Relaxed structures from a DFT study of interstitial H near the interface of monoclinic HfO2(001) on amorphous SiO2

They can include metastable forms and reference structures, such as a clean host or a free molecule. Learned potentials proposed many of the starting structures, and made any amorphous part.

A periodic cell (HHf50O178Si39, charge -1), relaxed in r2SCAN:
268
Lattice="11.4649 0 0 0.1224 11.5557 0 0 0 26.6217" pbc="T T T"
O 10.49 1.843 0.102
O 0.526 4.092 0.056
O 2.873 8.655 0.098
O 7.928 8.847 0.116
O 3.448 11.33 0.093
O 1.164 6.742 0.201
O 6.142 4.178 0.3
O 2.769 2.306 0.509
O 9.637 5.308 0.534
O 0.58 9.322 0.518
O 7.448 0.257 0.625
Hf 5.671 11.417 0.705
O 5.443 7.024 0.769
Hf 3.533 6.79 0.969
Hf 9.985 9.03 0.985
Hf 0.772 2.245 1.229
Hf 7.747 4.505 1.246
Hf 9.116 0.801 1.41
Hf 4.723 3.205 1.397
Hf 0.128 5.598 1.594
Hf 2.403 10.109 1.564
O 3.599 4.904 1.747
Hf 6.812 8 1.693
O 1.19 0.328 1.776
O 8.299 2.698 1.798
O 5.846 9.741 1.894
O 10.622 7.367 1.998
O 5.467 1.453 2.36
O 10.125 10.701 2.394
O 0.91 3.784 2.546
O 7.74 6.177 2.466
O 3.287 8.365 2.574
O 10.807 1.76 2.736
O 8.607 8.683 2.726
O 6.285 4.031 2.82
O 1.679 6.289 2.818
O 3.854 10.979 2.785
O 3.546 2.868 3.243
O 10.332 5.137 3.238
O 8.141 0.576 3.291
O 1.247 9.752 3.281
O 5.886 7.597 3.508
Hf 0.208 0.02 3.663
Hf 7.138 2.311 3.698
Hf 2.612 4.632 3.713
Hf 9.49 6.989 3.724
Hf 4.828 9.365 3.769
Hf 3.967 1.065 4.049
Hf 1.772 7.947 4.149
Hf 8.659 10.315 4.112
Hf 10.859 3.368 4.166
Hf 6.312 5.7 4.186
O 1.932 0.794 4.416
O 8.849 3.069 4.487
O 4.315 5.411 4.47
O 6.646 10.047 4.458
O 11.224 7.582 4.558
O 5.863 1.331 5.033
O 10.547 10.569 5.041
O 1.31 3.653 5.102
O 8.219 5.946 5.118
O 3.646 8.268 5.172
O 11.145 1.486 5.327
O 6.595 3.797 5.38
O 2.061 6.099 5.415
O 8.943 8.403 5.374
O 4.367 10.742 5.363
O 3.589 2.039 5.924
O 1.361 8.975 5.942
O 8.277 11.292 5.937
O 10.494 4.391 5.963
O 5.951 6.596 6.061
Hf 1.58 1.729 6.313
Hf 6.275 10.964 6.317
Hf 8.474 4.069 6.354
Hf 3.919 6.37 6.395
Hf 10.843 8.64 6.357
Hf 9.913 0.433 6.718
Hf 5.312 2.764 6.725
Hf 0.768 5.085 6.801
Hf 7.696 7.354 6.807
Hf 3.092 9.678 6.782
O 8.935 2.236 7.09
O 4.35 4.539 7.126
O 6.711 9.129 7.11
O 2.112 11.444 7.062
O 11.313 6.881 7.226
O 10.875 10.291 7.64
O 6.202 1.054 7.651
O 1.651 3.361 7.708
O 8.573 5.657 7.774
O 3.997 7.96 7.781
O 0.089 1.299 7.928
O 7.004 3.644 7.986
O 2.445 5.924 8.048
O 9.339 8.197 8.033
O 4.781 10.521 7.951
O 8.823 0.11 8.521
O 4.316 2.46 8.562
O 11.156 4.754 8.605
O 2.03 9.327 8.568
O 6.665 7.037 8.69
Hf 7.894 1.898 8.9
Hf 3.316 4.211 8.996
Hf 5.648 8.804 8.971
Hf 1.072 11.117 8.982
Hf 10.226 6.526 9.084
Hf 4.713 0.611 9.303
Hf 9.343 9.856 9.334
Hf 0.168 2.917 9.352
Hf 7.091 5.205 9.453
Hf 2.506 7.554 9.487
O 2.706 0.355 9.6
O 7.375 9.523 9.74
O 9.595 2.564 9.772
O 5.086 4.899 9.861
O 0.54 7.108 9.91
O 6.617 0.826 10.248
O 11.187 10.03 10.158
O 2.033 3.184 10.305
O 8.946 5.387 10.42
O 4.455 7.709 10.406
O 0.299 1.18 10.489
O 7.301 3.291 10.539
O 5.124 10.227 10.541
O 2.826 5.598 10.657
O 9.69 7.859 10.751
O 4.323 1.559 11.096
O 9.009 10.921 11.149
O 11.246 3.918 11.238
O 2.148 8.786 11.165
H 1.385 10.97 11.202
Hf 2.247 1.059 11.518
O 6.707 6.085 11.537
Hf 9.222 3.601 11.576
Hf 7.1 10.426 11.628
Hf 4.704 5.896 11.653
Hf 0.117 8.197 11.726
Hf 6.131 2.155 11.801
Hf 10.867 11.457 11.802
Hf 1.567 4.53 12.042
Hf 3.875 9.464 11.96
Hf 8.433 6.975 12.363
O 7.569 8.714 12.368
O 4.99 3.802 12.489
O 3.221 11.179 12.525
O 1.457 6.837 12.605
O 9.671 1.631 12.745
O 11.043 9.765 12.743
O 2.521 2.811 12.842
O 7.237 0.632 12.874
O 7.625 3.036 13.038
O 4.02 7.676 13.028
O 9.354 4.893 13.102
O 5.553 10.406 13.15
O 0.709 0.662 13.188
O 10.493 7.02 13.189
O 3.29 5.358 13.291
Si 3.98 3.01 13.524
O 4.812 1.54 13.63
Si 8.292 1.67 13.614
Si 2.721 6.849 13.606
O 0.482 4.714 13.676
Si 10.599 5.529 13.942
Si 5.171 11.535 14.247
O 1.637 9.815 14.293
O 8.085 6.892 14.362
Si 0.87 11.283 14.489
O 3.869 3.452 15.038
O 2.313 7.378 15.091
O 10.827 11.022 15.081
O 8.241 1.649 15.247
O 3.993 10.943 15.156
O 6.17 0.214 15.386
Si 1.614 8.771 15.547
O 8.962 9.115 15.52
O 10.413 5.348 15.551
O 1.58 0.4 15.733
Si 8.244 7.657 15.747
O 11.521 8.609 15.931
Si 10.359 9.755 15.987
Si 6.92 1.369 16.2
Si 2.931 11.076 16.343
O 6.024 2.727 16.395
Si 4.616 3.551 16.448
O 6.788 7.848 16.409
O 4.769 5.136 16.733
O 2.42 9.566 16.727
O 9.063 6.918 16.976
Si 10.27 5.852 17.073
O 3.566 2.94 17.507
O 10.233 10.283 17.497
O 3.428 0.28 17.62
O 0.182 6.551 17.567
O 4.589 7.691 17.641
O 7.23 0.782 17.683
Si 6.097 8.312 17.771
Si 4.224 6.125 17.898
O 6.322 9.901 17.865
O 2.648 5.971 18.135
O 10.015 4.702 18.238
Si 3.094 1.679 18.377
O 1.514 1.72 18.688
Si 7.043 11.088 18.696
Si 1.226 6.357 18.774
Si 10.072 10.573 19.059
O 5.022 5.631 19.218
O 6.665 7.696 19.179
O 10.757 0.365 19.423
O 8.475 10.688 19.368
O 1.354 7.711 19.631
O 3.976 1.747 19.716
Si 10.72 4.384 19.695
O 0.671 5.175 19.731
Si 0.393 1.467 19.833
O 10.761 9.379 19.921
O 5.959 11.403 19.855
O 11.017 2.829 19.985
Si 6.157 6.425 20.038
O 7.405 5.46 20.329
O 1.833 10.127 20.45
Si 0.744 8.915 20.492
Si 4.832 0.793 20.687
O 9.813 4.862 20.955
O 1.193 1.005 21.191
O 5.854 1.712 21.525
O 5.456 6.815 21.46
Si 8.341 5.023 21.57
Si 2.207 11.243 21.581
O 3.815 11.545 21.557
O 5.218 4.192 21.979
O 0.568 8.479 22.049
O 7.752 3.606 22.164
Si 6.25 3.007 22.383
Si 5.029 5.7 22.556
O 8.302 6.205 22.704
O 1.718 10.617 23.019
O 3.539 5.838 23.104
Si 0.748 9.339 23.408
O 6.001 5.831 23.843
O 6.059 2.49 23.913
O 10.771 9.818 23.935
Si 7.387 6.612 24.001
O 10.121 0.704 24.326
O 7.096 8.173 24.265
O 11.241 2.986 24.417
O 1.698 4.699 24.363
O 8.273 10.41 24.496
O 3.529 1.439 24.591
Si 3.211 5.192 24.566
O 1.333 8.418 24.598
O 10.693 5.501 24.759
Si 9.802 10.766 24.8
Si 4.803 2.443 24.911
O 4.131 3.901 24.927
Si 0.324 4.365 25.07
Si 11.089 1.611 25.206
O 8.132 6.029 25.322
Si 7.261 9.423 25.306
O 1.123 1.058 25.658
O 3.447 6.24 25.713
O 5.932 10.214 25.722
Si 9.678 6.223 25.786
Si 2.754 1.097 25.98
O 10.129 7.736 25.999
Si 1.374 8.229 26.2
O 5.212 1.843 26.378
O 9.972 10.768 26.415

A periodic cell (HHf50O178Si39, net moment 1 μB), relaxed in r2SCAN:
268
Lattice="11.4649 0 0 0.1224 11.5557 0 0 0 26.6217" pbc="T T T"
O 0.529 4.083 0.05
O 10.488 1.837 0.098
O 2.878 8.646 0.09
O 7.933 8.842 0.114
O 3.446 11.321 0.089
O 1.171 6.734 0.201
O 6.14 4.166 0.299
O 2.773 2.296 0.51
O 9.643 5.298 0.536
O 0.584 9.312 0.511
O 7.447 0.252 0.623
Hf 5.672 11.406 0.69
O 5.455 7.013 0.758
Hf 3.544 6.782 0.949
Hf 9.991 9.021 0.975
Hf 0.774 2.237 1.219
Hf 7.749 4.497 1.237
Hf 9.118 0.792 1.4
Hf 4.719 3.195 1.386
Hf 0.131 5.587 1.583
Hf 2.403 10.1 1.551
O 3.602 4.901 1.748
Hf 6.819 7.992 1.681
O 1.186 0.316 1.772
O 8.3 2.692 1.801
O 5.849 9.73 1.889
O 10.629 7.359 2
O 5.469 1.45 2.363
O 10.126 10.694 2.395
O 0.911 3.776 2.542
O 7.746 6.168 2.463
O 3.288 8.357 2.568
O 10.809 1.753 2.735
O 8.611 8.674 2.723
O 6.29 4.027 2.82
O 1.674 6.278 2.823
O 3.855 10.971 2.777
O 3.543 2.859 3.235
O 10.331 5.124 3.236
O 8.141 0.566 3.287
O 1.246 9.741 3.275
O 5.888 7.585 3.501
Hf 0.209 0.008 3.651
Hf 7.139 2.3 3.686
Hf 2.617 4.623 3.7
Hf 9.493 6.976 3.711
Hf 4.832 9.354 3.751
Hf 3.971 1.057 4.031
Hf 1.773 7.936 4.133
Hf 8.664 10.306 4.097
Hf 10.857 3.358 4.154
Hf 6.316 5.691 4.175
O 1.934 0.793 4.406
O 8.851 3.052 4.496
O 4.319 5.398 4.475
O 6.65 10.038 4.454
O 11.226 7.565 4.562
O 5.864 1.318 5.035
O 10.546 10.555 5.042
O 1.309 3.64 5.101
O 8.221 5.932 5.118
O 3.649 8.252 5.165
O 11.145 1.473 5.329
O 6.596 3.784 5.385
O 2.062 6.083 5.419
O 8.946 8.39 5.374
O 4.368 10.728 5.352
O 3.593 2.042 5.912
O 1.363 8.971 5.93
O 8.277 11.294 5.931
O 10.497 4.38 5.965
O 5.957 6.588 6.061
Hf 1.587 1.739 6.285
Hf 8.476 4.059 6.347
Hf 10.848 8.624 6.343
Hf 6.277 10.961 6.298
Hf 3.926 6.358 6.383
Hf 9.903 0.423 6.704
Hf 5.316 2.75 6.718
Hf 0.771 5.07 6.79
Hf 7.703 7.346 6.792
Hf 3.105 9.656 6.753
O 2.128 11.443 7.04
O 8.952 2.232 7.112
O 4.358 4.53 7.139
O 6.711 9.121 7.099
O 11.315 6.863 7.232
O 10.881 10.282 7.64
O 6.207 1.047 7.657
O 1.653 3.356 7.714
O 8.579 5.652 7.774
O 4.006 7.954 7.777
O 0.095 1.298 7.933
O 4.779 10.519 7.938
O 7.012 3.631 7.994
O 9.35 8.196 8.034
O 2.447 5.92 8.05
O 8.833 0.091 8.524
O 2.016 9.307 8.531
O 4.287 2.433 8.553
O 11.16 4.726 8.624
O 6.672 7.034 8.693
Hf 7.905 1.879 8.9
Hf 5.672 8.806 8.945
Hf 1.076 11.119 8.88
Hf 3.319 4.205 8.983
Hf 10.23 6.519 9.074
Hf 4.704 0.595 9.29
Hf 9.381 9.84 9.35
Hf 0.16 2.901 9.363
Hf 7.1 5.202 9.442
Hf 2.502 7.553 9.462
O 2.696 0.27 9.655
O 7.399 9.54 9.721
O 9.623 2.486 9.83
O 5.093 4.888 9.862
O 0.537 7.109 9.919
O 11.254 10.105 10.19
O 6.597 0.83 10.252
O 2.03 3.161 10.311
O 8.959 5.384 10.415
O 4.445 7.729 10.408
O 0.406 1.056 10.517
O 7.32 3.287 10.539
O 5.149 10.223 10.518
O 2.831 5.591 10.651
O 9.693 7.901 10.738
O 4.311 1.582 11.088
O 2.143 8.814 11.148
O 8.996 10.94 11.149
O 11.252 3.876 11.256
Hf 2.282 1.177 11.516
O 6.711 6.091 11.535
Hf 9.215 3.611 11.588
Hf 7.084 10.449 11.605
H 1.547 10.798 11.633
Hf 4.711 5.884 11.65
Hf 0.115 8.218 11.723
Hf 6.13 2.173 11.798
Hf 10.805 11.497 11.841
Hf 3.915 9.406 11.913
Hf 1.556 4.565 12.043
Hf 8.418 7.005 12.371
O 7.516 8.732 12.357
O 3.083 11.115 12.382
O 4.999 3.827 12.494
O 1.468 6.852 12.585
O 11.003 9.791 12.734
O 9.647 1.638 12.776
O 2.533 2.852 12.846
O 7.216 0.645 12.881
O 7.609 3.049 13.047
O 4.031 7.663 13.021
O 9.349 4.912 13.102
O 5.472 10.471 13.105
O 0.696 0.702 13.2
O 10.491 7.039 13.171
O 3.28 5.361 13.298
Si 3.988 3.06 13.546
O 4.787 1.565 13.614
Si 8.264 1.684 13.639
Si 2.718 6.858 13.607
O 0.477 4.749 13.671
Si 10.588 5.554 13.947
Si 5.042 0.019 14.254
O 1.601 9.863 14.293
O 8.091 6.925 14.357
Si 0.841 11.331 14.515
O 3.869 3.472 15.061
O 2.297 7.419 15.071
O 3.933 11.021 15.103
O 10.79 11.057 15.075
O 8.216 1.658 15.265
O 6.155 0.219 15.396
O 10.404 5.372 15.549
Si 1.601 8.811 15.542
O 8.949 9.141 15.523
O 1.541 0.433 15.766
Si 8.24 7.679 15.756
O 11.511 8.652 15.939
Si 10.34 9.79 15.998
Si 6.903 1.372 16.229
Si 2.917 11.117 16.34
O 6.006 2.728 16.413
O 6.779 7.852 16.406
Si 4.61 3.568 16.479
O 4.778 5.152 16.745
O 2.433 9.596 16.708
O 9.067 6.942 16.974
Si 10.271 5.872 17.079
O 3.551 2.967 17.531
O 10.216 10.325 17.502
O 3.45 0.311 17.6
O 0.189 6.569 17.556
O 4.588 7.703 17.65
O 7.216 0.781 17.702
Si 6.098 8.314 17.779
Si 4.224 6.138 17.913
O 6.33 9.902 17.866
O 2.647 5.98 18.129
O 10.016 4.722 18.238
Si 3.098 1.69 18.392
O 1.518 1.699 18.7
Si 7.037 11.084 18.717
Si 1.229 6.375 18.77
Si 10.066 10.588 19.073
O 5.018 5.641 19.231
O 6.673 7.693 19.179
O 10.748 0.379 19.448
O 8.47 10.693 19.386
O 1.365 7.734 19.616
O 3.986 1.748 19.723
Si 10.724 4.399 19.696
O 0.669 5.199 19.729
Si 0.393 1.475 19.849
O 10.762 9.383 19.91
O 5.944 11.385 19.867
O 11.031 2.846 19.975
Si 6.164 6.427 20.047
O 7.41 5.458 20.332
Si 0.747 8.928 20.487
O 1.828 10.147 20.453
Si 4.832 0.789 20.701
O 9.819 4.867 20.958
O 1.188 1.019 21.21
O 5.864 1.704 21.53
O 5.469 6.816 21.471
O 3.687 -0.001 21.573
Si 8.346 5.018 21.574
Si 2.201 11.253 21.594
O 5.229 4.187 21.976
O 0.568 8.482 22.041
O 7.762 3.599 22.164
Si 6.26 3.002 22.382
Si 5.035 5.693 22.555
O 8.304 6.194 22.715
O 1.712 10.617 23.028
O 3.542 5.824 23.096
Si 0.748 9.333 23.405
O 6.064 2.487 23.915
O 5.998 5.82 23.851
O 10.77 9.802 23.943
Si 7.385 6.598 24.007
O 10.124 0.694 24.323
O 7.099 8.161 24.267
O 11.241 2.978 24.41
O 1.696 4.697 24.357
O 8.273 10.405 24.496
O 3.531 1.428 24.586
Si 3.212 5.18 24.556
O 1.335 8.404 24.591
O 10.69 5.49 24.756
Si 9.803 10.758 24.797
Si 4.804 2.434 24.905
O 4.125 3.889 24.933
Si 0.324 4.357 25.062
Si 11.089 1.605 25.2
O 8.127 6.019 25.334
Si 7.264 9.413 25.3
O 1.123 1.058 25.663
O 3.451 6.23 25.703
O 5.933 10.201 25.72
Si 9.677 6.211 25.784
Si 2.755 1.089 25.974
O 10.131 7.722 26.002
Si 1.378 8.218 26.191
O 5.211 1.831 26.375
O 9.971 10.763 26.415

A periodic cell (HHf50O178Si39, net moment 1 μB), relaxed in r2SCAN:
268
Lattice="11.4649 0 0 0.1224 11.5557 0 0 0 26.6217" pbc="T T T"
O 10.49 1.833 0.104
O 0.527 4.082 0.053
O 2.876 8.646 0.089
O 7.932 8.84 0.111
O 3.445 11.322 0.088
O 1.168 6.733 0.2
O 6.148 4.166 0.297
O 2.775 2.297 0.512
O 9.641 5.3 0.529
O 0.584 9.312 0.514
O 7.449 0.248 0.633
Hf 5.672 11.406 0.695
O 5.453 7.011 0.761
Hf 3.541 6.783 0.951
Hf 9.99 9.021 0.978
Hf 0.777 2.236 1.224
Hf 7.755 4.495 1.238
Hf 9.12 0.79 1.407
Hf 4.725 3.197 1.389
Hf 0.131 5.587 1.585
Hf 2.404 10.102 1.55
O 3.603 4.899 1.745
Hf 6.821 7.99 1.68
O 1.188 0.317 1.776
O 8.305 2.69 1.804
O 5.849 9.727 1.886
O 10.628 7.357 1.999
O 5.474 1.451 2.367
O 10.13 10.693 2.401
O 0.913 3.776 2.544
O 7.749 6.168 2.462
O 3.29 8.36 2.566
O 10.813 1.752 2.744
O 8.613 8.675 2.724
O 6.293 4.027 2.817
O 1.678 6.281 2.817
O 3.86 10.976 2.772
O 3.547 2.861 3.237
O 10.333 5.123 3.239
O 8.149 0.568 3.296
O 1.25 9.744 3.277
O 5.895 7.589 3.503
Hf 0.211 0.008 3.662
Hf 7.141 2.301 3.687
Hf 2.618 4.625 3.699
Hf 9.495 6.976 3.712
Hf 4.837 9.357 3.747
Hf 3.972 1.059 4.034
Hf 1.774 7.939 4.131
Hf 8.67 10.306 4.104
Hf 10.86 3.357 4.161
Hf 6.322 5.691 4.172
O 1.936 0.794 4.411
O 6.653 10.05 4.447
O 8.854 3.049 4.5
O 4.321 5.405 4.466
O 11.229 7.568 4.561
O 5.869 1.318 5.039
O 1.314 3.642 5.102
O 8.225 5.933 5.116
O 10.551 10.558 5.053
O 3.651 8.254 5.159
O 11.15 1.475 5.347
O 4.367 10.73 5.345
O 6.596 3.784 5.376
O 2.063 6.086 5.413
O 8.951 8.393 5.371
O 3.598 2.04 5.916
O 1.366 8.976 5.928
O 8.283 11.288 5.946
O 10.5 4.375 5.975
O 5.96 6.585 6.056
Hf 1.593 1.743 6.293
Hf 10.85 8.628 6.344
Hf 6.278 10.973 6.293
Hf 8.476 4.045 6.353
Hf 3.931 6.362 6.373
Hf 9.898 0.433 6.728
Hf 5.327 2.754 6.722
Hf 3.11 9.658 6.747
Hf 0.772 5.075 6.785
Hf 7.707 7.345 6.784
O 8.949 2.227 7.125
O 4.348 4.529 7.124
O 6.712 9.125 7.077
O 2.14 11.449 7.051
O 11.313 6.864 7.227
O 6.209 1.049 7.662
O 1.652 3.363 7.715
O 10.886 10.278 7.66
O 8.588 5.65 7.77
O 4.008 7.958 7.766
O 4.782 10.523 7.926
O 0.107 1.296 7.961
O 7.005 3.631 7.977
O 2.446 5.93 8.041
O 9.351 8.201 8.033
O 2.014 9.302 8.526
O 8.858 0.105 8.564
O 4.281 2.439 8.557
O 11.185 4.741 8.638
O 6.676 7.054 8.669
Hf 5.693 8.814 8.915
Hf 1.081 11.113 8.883
Hf 7.894 1.879 8.951
Hf 3.323 4.216 8.967
Hf 10.222 6.52 9.078
Hf 4.714 0.598 9.28
Hf 0.152 2.915 9.37
Hf 7.12 5.21 9.425
Hf 2.493 7.546 9.445
Hf 9.4 9.833 9.365
O 2.704 0.236 9.691
O 7.411 9.556 9.707
O 9.638 2.549 9.782
O 5.071 4.943 9.818
O 0.531 7.129 9.919
O 6.576 0.788 10.248
O 11.286 10.117 10.231
O 2.053 3.128 10.313
O 8.965 5.427 10.426
O 4.438 7.746 10.391
O 7.23 3.399 10.509
O 5.155 10.219 10.5
O 0.445 0.995 10.566
O 2.807 5.585 10.649
O 9.692 7.942 10.735
O 4.32 1.544 11.101
O 2.153 8.817 11.152
O 8.996 10.923 11.171
O 11.266 3.82 11.277
Hf 2.319 1.284 11.464
O 6.696 6.105 11.515
Hf 9.153 3.531 11.579
Hf 4.718 5.843 11.634
Hf 7.078 10.446 11.607
Hf 0.11 8.233 11.717
Hf 6.212 2.164 11.8
Hf 3.96 9.316 11.838
Hf 10.765 11.517 11.873
Hf 1.53 4.574 12.056
Hf 8.414 6.981 12.335
O 7.474 8.712 12.333
O 2.953 11.048 12.347
O 5.023 3.854 12.472
O 1.463 6.866 12.588
O 11.052 9.82 12.748
O 2.562 2.872 12.85
O 7.227 0.583 12.946
O 9.666 1.604 12.873
O 4.053 7.643 12.999
O 7.588 3.032 13.136
O 9.317 4.907 13.071
O 5.401 10.481 13.092
H 2.38 10.733 13.075
O 0.726 0.691 13.208
O 10.477 7.039 13.152
O 3.268 5.359 13.313
Si 4.029 3.088 13.533
O 4.835 1.599 13.594
Si 2.722 6.862 13.594
Si 8.254 1.653 13.687
O 0.458 4.763 13.676
Si 10.546 5.545 13.922
Si 5.043 0.058 14.237
O 8.069 6.917 14.331
O 1.581 9.976 14.317
Si 0.757 11.424 14.585
O 2.319 7.499 15.035
O 3.837 11.193 15.031
O 3.89 3.47 15.056
O 10.716 11.098 15.1
O 8.195 1.617 15.315
O 6.104 0.199 15.436
O 10.365 5.366 15.529
Si 1.621 8.873 15.538
O 8.951 9.12 15.49
Si 8.218 7.669 15.727
O 1.452 0.487 15.853
O 11.536 8.715 15.94
Si 10.309 9.795 16.006
Si 6.873 1.353 16.262
Si 2.895 11.203 16.333
O 5.991 2.719 16.446
O 6.762 7.871 16.383
Si 4.609 3.582 16.483
O 4.778 5.169 16.736
O 2.477 9.657 16.682
O 9.036 6.937 16.956
Si 10.241 5.866 17.056
O 3.535 3.015 17.541
O 0.156 6.576 17.529
O 10.153 10.294 17.515
O 3.461 0.369 17.587
O 4.579 7.71 17.646
O 7.186 0.773 17.737
Si 6.095 8.306 17.772
Si 4.204 6.147 17.903
O 6.333 9.889 17.89
O 2.621 6.004 18.09
O 9.995 4.718 18.219
Si 3.1 1.733 18.404
O 1.523 1.723 18.715
Si 1.202 6.384 18.741
Si 7.018 11.075 18.75
Si 10.044 10.591 19.087
O 4.976 5.641 19.231
O 6.672 7.659 19.159
O 10.747 0.383 19.409
O 8.455 10.706 19.427
O 1.334 7.741 19.594
O 3.998 1.773 19.728
Si 10.706 4.402 19.676
O 0.653 5.2 19.696
Si 0.379 1.481 19.842
O 10.748 9.397 19.929
O 5.913 11.368 19.89
O 11.009 2.849 19.964
Si 6.144 6.407 20.037
O 7.381 5.426 20.32
Si 0.735 8.928 20.488
O 1.819 10.146 20.452
Si 4.819 0.798 20.714
O 9.804 4.878 20.937
O 1.155 1.015 21.209
O 5.864 1.699 21.54
O 5.462 6.808 21.463
O 3.66 0.021 21.576
Si 8.333 5.015 21.561
Si 2.179 11.257 21.594
O 5.23 4.183 21.984
O 0.568 8.474 22.04
O 7.764 3.595 22.166
Si 6.263 2.999 22.39
Si 5.032 5.691 22.557
O 8.29 6.2 22.691
O 1.695 10.618 23.026
O 3.539 5.819 23.098
Si 0.738 9.328 23.405
O 5.996 5.828 23.85
O 6.071 2.486 23.923
O 10.758 9.795 23.937
Si 7.386 6.606 23.995
O 10.13 0.69 24.325
O 7.101 8.168 24.26
O 11.23 2.98 24.416
O 1.703 4.677 24.362
O 8.269 10.412 24.499
O 3.534 1.433 24.589
Si 3.214 5.177 24.56
O 1.33 8.405 24.592
O 10.703 5.498 24.755
Si 9.801 10.756 24.798
Si 4.81 2.435 24.911
O 4.137 3.892 24.938
Si 0.326 4.355 25.065
Si 11.088 1.604 25.204
O 8.137 6.024 25.313
Si 7.262 9.416 25.3
O 1.125 1.062 25.663
O 3.447 6.231 25.703
O 5.932 10.204 25.722
Si 9.682 6.215 25.778
Si 2.757 1.093 25.976
O 10.134 7.726 26.001
Si 1.375 8.218 26.192
O 5.215 1.831 26.38
O 9.972 10.76 26.416
